Relaxed surfaces of MgHgSb4 (F222)

Miller indices refer to the conventional cell with roughly a = 12.1 Å, b = 12.2 Å, c = 5.1 Å. A slab's termination, or an adsorbate's site, needn't be the most stable one. Unless it was free, the lattice is the bulk crystal's, which may come from another functional.

A (131) slab (5 Hg, 5 Mg and 20 Sb atoms), relaxed in r2SCAN+rVV10 with the first 9 atoms held:
30
Lattice="6.5843 0 0 2.8882 9.2866 0 0 0 28.2602" pbc="T T F"
Sb 5.18 5.818 11.892
Mg 5.622 2.293 13.299
Sb 1.405 3.938 13.543
Sb 5.669 9.076 13.81
Sb 2.841 8.914 13.951
Hg 3.292 6.062 14.066
Sb 3.254 2.322 14.961
Mg 6.584 8.083 16.368
Sb 6.063 0.441 16.612
Sb 2.313 1.577 7.16
Sb 3.865 6.783 7.719
Sb 6.677 6.683 7.788
Hg 3.31 4.056 7.878
Sb 4.282 0.082 8.51
Mg 0.498 0.984 9.288
Mg 7.632 5.807 10.311
Sb 3.351 7.501 10.453
Sb 4.756 3.262 10.727
Sb 1.905 3.119 10.875
Hg 3.215 0.042 11.059
Sb 3.752 5.647 16.845
Sb 7.5 5.37 16.97
Hg 2.02 2.531 17.438
Sb 4.23 8.143 18.079
Sb 5.602 1.962 19.249
Mg 4.395 4.693 19.46
Sb 7.025 5.971 19.706
Hg 7.919 8.564 19.651
Sb 1.73 1.926 20.114
Sb 2.241 4.477 21.274

A (010) slab (6 Hg, 6 Mg and 24 Sb atoms), relaxed in r2SCAN+rVV10:
36
Lattice="5.0354 0 0 0 12.1679 0 0 0 32.6992" pbc="T T F"
Hg 3.777 3.042 7.977
Sb 4.538 7.927 8.888
Sb 3.015 10.325 8.888
Sb 1.687 1.655 9.038
Sb 0.83 4.429 9.038
Mg 2.699 6.436 10.372
Mg 4.854 11.816 10.372
Sb 3.145 1.748 11.479
Sb 4.408 4.336 11.479
Sb 0.545 7.875 11.523
Sb 1.973 10.377 11.523
Hg 1.259 3.042 13.241
Hg 3.777 9.126 13.362
Sb 4.412 1.768 15.025
Sb 3.141 4.316 15.025
Sb 1.895 7.857 15.134
Sb 0.623 10.395 15.134
Mg 2.548 0 16.35
Mg 5.005 6.084 16.35
Sb 0.623 1.773 17.565
Sb 1.895 4.311 17.565
Sb 3.141 7.852 17.674
Sb 4.412 10.4 17.674
Hg 3.777 3.042 19.337
Hg 1.259 9.126 19.458
Sb 1.973 1.791 21.176
Sb 0.545 4.293 21.176
Sb 4.408 7.832 21.22
Sb 3.145 10.42 21.22
Mg 4.854 0.352 22.327
Mg 2.699 5.732 22.327
Sb 0.83 7.739 23.662
Sb 1.687 10.513 23.662
Sb 3.015 1.843 23.811
Sb 4.538 4.241 23.811
Hg 3.777 9.126 24.722

A (131) slab (10 Hg, 10 Mg and 40 Sb atoms), relaxed in r2SCAN+rVV10 with the first 28 atoms held:
60
Lattice="6.5843 0 0 -0.808 18.5732 0 0 0 29.6672" pbc="T T F"
Mg 1.925 3.497 11.636
Mg 4.814 12.783 11.636
Sb 4.293 5.141 11.88
Sb 0.597 14.428 11.88
Sb 5.669 0.992 12.147
Sb 1.973 10.279 12.147
Sb 2.841 0.831 12.289
Sb 5.729 10.118 12.289
Hg 6.18 7.266 12.404
Hg 2.484 16.552 12.404
Sb 6.142 3.525 13.299
Sb 2.446 12.812 13.299
Mg 0 0 14.706
Mg 2.888 9.287 14.706
Sb 2.367 1.645 14.95
Sb 5.255 10.931 14.95
Sb 0.047 6.782 15.217
Sb 2.936 16.069 15.217
Sb 3.803 6.621 15.358
Sb 0.107 15.908 15.358
Hg 4.255 3.769 15.473
Hg 0.559 13.056 15.473
Sb 4.217 0.029 16.368
Sb 0.521 9.315 16.368
Mg 0.963 5.79 17.775
Mg 3.851 15.077 17.775
Sb 3.33 7.435 18.019
Sb -0.366 16.721 18.019
Sb 0.367 8.836 8.227
Sb 2.311 17.892 8.501
Sb 1.08 4.382 9.037
Sb 4.853 4.476 9.137
Sb 1.258 13.898 9.126
Sb 4.08 13.918 9.144
Hg 4.036 1.808 9.172
Hg 1.407 11.175 9.286
Sb 4.638 9.963 9.429
Mg 4.172 7.263 9.847
Sb 4.195 16.528 10.143
Sb 1.341 6.959 10.162
Mg 0.212 17.757 10.465
Sb 4.562 12.381 18.198
Sb 0.852 12.51 18.198
Sb 4.762 3.427 18.267
Sb 1.928 3.134 18.399
Hg 2.843 0.292 18.792
Hg 5.877 9.284 18.946
Mg 2.624 10.19 18.921
Sb 1.436 14.972 19.444
Sb 5.217 5.929 19.531
Mg 5.552 2.263 20.813
Sb 5.722 17.988 20.769
Sb 4.013 12.594 20.99
Hg 5.433 15.061 21.032
Sb 1.495 3.821 21.11
Hg 2.48 6.499 21.167
Sb 1.91 18.186 21.458
Sb 2.5 9.256 21.612
Sb 5.262 9.992 21.563
Sb 3.283 2.173 22.563

A (100) slab (6 Hg, 6 Mg and 24 Sb atoms), relaxed in r2SCAN+rVV10 with the first 22 atoms held:
36
Lattice="6.6236 0 0 -2.7955 9.3149 0 0 0 32.5719" pbc="T T F"
Sb 5.686 1.055 11.468
Sb 2.852 3.603 11.468
Sb 0.976 5.712 11.468
Sb -1.858 8.26 11.468
Mg 0.957 2.329 13.244
Mg 2.871 6.986 13.244
Sb 1.408 0.09 15.02
Sb 0.506 4.567 15.02
Sb 3.322 4.748 15.02
Sb 2.42 9.224 15.02
Hg 4.269 2.329 16.286
Hg -0.441 6.986 16.286
Sb 1.895 1.274 17.552
Sb 0.019 3.383 17.552
Sb 3.809 5.932 17.552
Sb 1.933 8.041 17.552
Mg 0 0 19.328
Mg 1.914 4.657 19.328
Sb -0.451 2.238 21.104
Sb 2.365 2.419 21.104
Sb 1.463 6.896 21.104
Sb 4.279 7.077 21.104
Mg 2.88 9.216 8.713
Sb 1.438 6.651 8.835
Sb 2.468 2.501 8.874
Sb 4.315 6.877 8.902
Sb -0.328 2.52 8.973
Hg 0.301 9.237 9.832
Hg 5.201 4.683 10.589
Hg 3.513 0.159 22.278
Hg 4.958 4.62 22.463
Sb 0.846 5.471 23.589
Sb -1.642 8.334 23.64
Sb 5.924 1.207 23.737
Sb 2.773 3.451 23.726
Mg 2.293 7.731 23.947

A (311) slab (5 Hg, 5 Mg and 20 Sb atoms), relaxed in r2SCAN+rVV10 with the first 9 atoms held:
30
Lattice="6.6236 0 0 -2.8711 9.264 0 0 0 28.2019" pbc="T T F"
Sb -0.019 1.385 11.604
Hg -0.516 9.022 11.866
Sb 2.815 3.307 13.277
Mg 2.796 7.025 14.16
Sb 6.118 0.615 14.29
Sb 3.301 0.751 14.409
Sb 4.69 4.897 14.663
Hg 0.441 3.271 14.925
Sb 0.901 6.819 16.336
Sb 3.809 5.395 7.059
Sb 4.349 2.819 8.135
Sb -0.931 6.937 8.455
Hg 1.617 5.559 8.734
Sb 0.416 2.91 8.834
Mg 0.687 0.101 8.923
Sb 1.831 9.052 10.152
Mg 4.578 3.501 10.966
Sb -1.443 6.347 11.203
Sb 2.348 6.53 11.373
Mg 3.749 1.169 17.289
Sb 4.195 4.036 17.3
Sb 1.338 4.234 17.469
Sb 2.822 8.366 17.725
Hg -1.337 6.628 18.228
Sb 1.994 1.024 19.554
Mg 2.917 5.026 19.891
Hg 5.988 1.716 20.198
Sb 2.282 7.72 20.467
Sb -0.528 7.688 20.669
Sb 3.628 2.613 21.242
